Relaxed surfaces of RuIr7 (Fm-3m)

Miller indices refer to the conventional cell with roughly a = 7.7 Å. A slab's termination, or an adsorbate's site, needn't be the most stable one. Unless it was free, the lattice is the bulk crystal's, which may come from another functional.

A (111) slab (14 Ir and 2 Ru atoms), relaxed in r2SCAN with the first 8 atoms held:
16
Lattice="5.4263 0 0 -2.7132 4.6993 0 0 0 21.0659" pbc="T T F"
Ir 1.346 0.777 6.018
Ir 4.08 0.777 6.018
Ir 0 3.133 6.001
Ir 2.713 3.145 6.018
Ru 0 0 8.175
Ir 2.713 0 8.175
Ir -1.357 2.35 8.175
Ir 1.357 2.35 8.175
Ir 0 1.57 10.376
Ir 2.713 1.566 10.371
Ir -1.354 3.914 10.376
Ir 1.354 3.914 10.376
Ir 1.358 0.784 12.538
Ir 4.068 0.784 12.538
Ru 0 3.133 12.537
Ir 2.713 3.131 12.538

A (111) slab (14 Ir and 2 Ru atoms), relaxed in r2SCAN with the first 8 atoms held:
16
Lattice="5.4263 0 0 -2.7132 4.6993 0 0 0 21.0659" pbc="T T F"
Ir 1.358 0.784 6.014
Ir 4.068 0.784 6.014
Ru 0 3.133 6.018
Ir 2.713 3.131 6.014
Ir 0 1.566 8.175
Ir 2.713 1.566 8.175
Ir -1.357 3.916 8.175
Ir 1.357 3.916 8.175
Ru 0 0 10.412
Ir 2.713 0.001 10.364
Ir 1.357 2.349 10.364
Ir 4.069 2.349 10.364
Ir 1.349 0.779 12.538
Ir 4.077 0.779 12.538
Ir 0 3.133 12.548
Ir 2.713 3.141 12.538

A (111) slab with H2O added as an adsorbate (2 H, 42 Ir, 1 O and 6 Ru atoms), relaxed in r2SCAN with the first 24 atoms held:
51
Lattice="0 9.3987 0 -8.1395 4.6993 0 0 0 21.0659" pbc="T T F"
Ir -1.346 0.777 6.018
Ir -5.426 3.133 6.001
Ir -2.713 3.145 6.018
Ir 0 3.133 6.001
Ir -6.794 5.476 6.018
Ir -4.059 5.476 6.018
Ir -1.367 5.476 6.018
Ir -5.426 7.845 6.018
Ir -2.713 7.832 6.001
Ir 0 7.845 6.018
Ir -6.772 10.176 6.018
Ir -4.08 10.176 6.018
Ru 0 0 8.175
Ir -4.07 2.35 8.175
Ir -1.357 2.35 8.175
Ir -5.426 4.699 8.175
Ru -2.713 4.699 8.175
Ir 0 4.699 8.175
Ir -6.783 7.049 8.175
Ir -4.07 7.049 8.175
Ir -1.357 7.049 8.175
Ru -5.426 9.399 8.175
Ir -2.713 9.399 8.175
Ir -6.783 11.748 8.175
Ir -2.71 1.567 10.366
Ir 0.001 1.573 10.388
Ir -6.78 3.915 10.367
Ir -4.07 3.913 10.37
Ir -1.349 3.912 10.389
Ir -5.43 6.268 10.365
Ir -2.711 6.267 10.37
Ir 0.001 6.262 10.366
Ir -6.788 8.612 10.388
Ir -4.068 8.613 10.367
Ir -1.359 8.615 10.369
Ir -5.427 10.967 10.369
Ir -2.73 3.131 12.533
Ir -6.771 5.468 12.535
Ir -4.071 5.483 12.537
Ir -1.363 5.498 12.533
Ir -5.407 7.829 12.535
Ru -2.714 7.834 12.534
Ir 0 7.832 12.538
Ir -6.776 10.198 12.536
Ir -4.07 10.182 12.538
Ir -1.367 10.168 12.536
Ru -5.428 12.531 12.534
Ru -0.007 3.137 12.591
O -8.093 7.806 14.845
H -8.004 6.864 15.049
H -7.233 8.199 15.049

A (111) slab with H2O added as an adsorbate (2 H, 42 Ir, 1 O and 6 Ru atoms), relaxed in r2SCAN with the first 24 atoms held:
51
Lattice="0 9.3987 0 -8.1395 4.6993 0 0 0 21.0659" pbc="T T F"
Ir -1.358 0.784 6.014
Ru -5.426 3.133 6.018
Ir -2.713 3.131 6.014
Ru 0 3.133 6.018
Ir -6.782 5.483 6.014
Ir -4.071 5.483 6.014
Ir -1.355 5.483 6.014
Ir -5.426 7.831 6.014
Ru -2.713 7.832 6.018
Ir 0 7.831 6.014
Ir -6.784 10.183 6.014
Ir -4.068 10.183 6.014
Ir -2.713 1.566 8.175
Ir 0 1.566 8.175
Ir -6.783 3.916 8.175
Ir -4.07 3.916 8.175
Ir -1.357 3.916 8.175
Ir -5.426 6.266 8.175
Ir -2.713 6.266 8.175
Ir 0 6.266 8.175
Ir -6.783 8.615 8.175
Ir -4.07 8.615 8.175
Ir -1.357 8.615 8.175
Ir -5.426 10.965 8.175
Ir -4.07 2.349 10.359
Ir -1.357 2.349 10.359
Ir -5.427 4.699 10.355
Ru -2.713 4.704 10.395
Ir 0 4.699 10.356
Ir -6.783 7.049 10.358
Ir -4.065 7.051 10.38
Ir -1.362 7.051 10.38
Ru -5.424 9.397 10.398
Ir -2.713 9.391 10.383
Ru -0.003 9.397 10.398
Ir -6.783 11.748 10.358
Ir -1.34 0.794 12.533
Ir -5.427 3.134 12.536
Ir -2.713 3.139 12.535
Ir 0 3.134 12.536
Ir -6.787 5.481 12.536
Ir -4.07 5.462 12.535
Ir -1.357 5.462 12.535
Ir -5.444 7.842 12.535
Ir -6.779 10.18 12.536
Ir -4.086 10.192 12.533
Ir -8.122 12.542 12.535
Ir -2.713 7.84 12.578
O -2.711 7.792 14.87
H -3.471 7.223 15.062
H -1.929 7.255 15.062

A (111) slab with NH3 added as an adsorbate (3 H, 42 Ir, 1 N and 6 Ru atoms), relaxed in r2SCAN with the first 24 atoms held:
52
Lattice="0 9.3987 0 -8.1395 4.6993 0 0 0 21.0659" pbc="T T F"
Ir -1.346 0.777 6.018
Ir -5.426 3.133 6.001
Ir -2.713 3.145 6.018
Ir 0 3.133 6.001
Ir -6.794 5.476 6.018
Ir -4.059 5.476 6.018
Ir -1.367 5.476 6.018
Ir -5.426 7.845 6.018
Ir -2.713 7.832 6.001
Ir 0 7.845 6.018
Ir -6.772 10.176 6.018
Ir -4.08 10.176 6.018
Ru 0 0 8.175
Ir -4.07 2.35 8.175
Ir -1.357 2.35 8.175
Ir -5.426 4.699 8.175
Ru -2.713 4.699 8.175
Ir 0 4.699 8.175
Ir -6.783 7.049 8.175
Ir -4.07 7.049 8.175
Ir -1.357 7.049 8.175
Ru -5.426 9.399 8.175
Ir -2.713 9.399 8.175
Ir -6.783 11.748 8.175
Ir -2.709 1.569 10.366
Ir 0 1.574 10.389
Ir -6.781 3.917 10.369
Ir -4.07 3.914 10.369
Ir -1.35 3.912 10.389
Ir -5.431 6.268 10.366
Ir -2.712 6.267 10.369
Ir 0 6.261 10.366
Ir -6.789 8.612 10.389
Ir -4.069 8.613 10.369
Ir -1.358 8.616 10.369
Ir -5.428 10.966 10.369
Ru -5.426 3.133 12.534
Ir -2.734 3.13 12.534
Ir -6.77 5.466 12.534
Ir -4.07 5.483 12.539
Ir -1.364 5.502 12.534
Ir -5.406 7.829 12.534
Ru -2.713 7.832 12.534
Ir 0 7.832 12.539
Ir -6.775 10.201 12.534
Ir -4.07 10.182 12.539
Ir -1.37 10.166 12.534
Ru 0 3.133 12.622
N 0 3.133 14.791
H -0.832 3.601 15.135
H -8.129 6.878 15.135
H -7.319 8.319 15.135

A (111) slab with NH3 added as an adsorbate (3 H, 42 Ir, 1 N and 6 Ru atoms), relaxed in r2SCAN with the first 24 atoms held:
52
Lattice="0 9.3987 0 -8.1395 4.6993 0 0 0 21.0659" pbc="T T F"
Ir -1.358 0.784 6.014
Ru -5.426 3.133 6.018
Ir -2.713 3.131 6.014
Ru 0 3.133 6.018
Ir -6.782 5.483 6.014
Ir -4.071 5.483 6.014
Ir -1.355 5.483 6.014
Ir -5.426 7.831 6.014
Ru -2.713 7.832 6.018
Ir 0 7.831 6.014
Ir -6.784 10.183 6.014
Ir -4.068 10.183 6.014
Ir -2.713 1.566 8.175
Ir 0 1.566 8.175
Ir -6.783 3.916 8.175
Ir -4.07 3.916 8.175
Ir -1.357 3.916 8.175
Ir -5.426 6.266 8.175
Ir -2.713 6.266 8.175
Ir 0 6.266 8.175
Ir -6.783 8.615 8.175
Ir -4.07 8.615 8.175
Ir -1.357 8.615 8.175
Ir -5.426 10.965 8.175
Ir -4.077 2.354 10.384
Ir -1.358 2.351 10.358
Ru -8.135 4.697 10.398
Ir -5.426 4.691 10.384
Ru -2.718 4.696 10.398
Ir -6.783 7.047 10.358
Ir -4.07 7.047 10.357
Ir -1.355 7.05 10.357
Ir -8.138 9.4 10.358
Ru -5.427 9.404 10.398
Ir -2.715 9.4 10.357
Ir -6.776 11.752 10.384
Ir -1.352 0.781 12.537
Ir -2.69 3.144 12.534
Ir 0 3.133 12.536
Ir -6.804 5.497 12.534
Ir -4.048 5.498 12.533
Ir -1.361 5.48 12.537
Ir -5.426 7.837 12.537
Ir -2.713 7.832 12.535
Ir -0.023 7.844 12.533
Ir -6.784 10.156 12.534
Ir -4.068 10.156 12.533
Ir -5.426 3.132 12.618
N -5.421 3.141 14.765
H -4.571 2.705 15.108
H -5.461 4.102 15.089
H -6.225 12.031 15.116

A (111) slab with NH3 added as an adsorbate (3 H, 42 Ir, 1 N and 6 Ru atoms), relaxed in r2SCAN with the first 24 atoms held:
52
Lattice="0 9.3987 0 -8.1395 4.6993 0 0 0 21.0659" pbc="T T F"
Ir -1.346 0.777 6.018
Ir -5.426 3.133 6.001
Ir -2.713 3.145 6.018
Ir 0 3.133 6.001
Ir -6.794 5.476 6.018
Ir -4.059 5.476 6.018
Ir -1.367 5.476 6.018
Ir -5.426 7.845 6.018
Ir -2.713 7.832 6.001
Ir 0 7.845 6.018
Ir -6.772 10.176 6.018
Ir -4.08 10.176 6.018
Ru 0 0 8.175
Ir -4.07 2.35 8.175
Ir -1.357 2.35 8.175
Ir -5.426 4.699 8.175
Ru -2.713 4.699 8.175
Ir 0 4.699 8.175
Ir -6.783 7.049 8.175
Ir -4.07 7.049 8.175
Ir -1.357 7.049 8.175
Ru -5.426 9.399 8.175
Ir -2.713 9.399 8.175
Ir -6.783 11.748 8.175
Ir -2.714 1.567 10.358
Ir -6.776 3.917 10.373
Ir -4.073 3.924 10.396
Ir -1.359 3.918 10.374
Ir -8.138 6.27 10.366
Ir -5.418 6.261 10.387
Ir -2.721 6.264 10.395
Ir -0.001 6.266 10.358
Ir -6.785 8.612 10.366
Ir -4.067 8.609 10.373
Ir -1.361 8.612 10.369
Ir -5.425 10.971 10.369
Ir -1.356 0.784 12.533
Ir -2.696 3.111 12.535
Ru 0.001 3.133 12.538
Ir -6.805 5.481 12.535
Ir -1.329 5.479 12.534
Ir -0.002 7.831 12.537
Ir -5.436 7.852 12.534
Ru -2.704 7.86 12.532
Ir -6.783 10.182 12.533
Ir -4.069 10.184 12.537
Ru -5.446 12.51 12.532
Ir -4.07 5.483 12.614
N -4.059 5.481 14.768
H -3.998 4.526 15.106
H -4.913 5.906 15.114
H -3.259 6.002 15.112
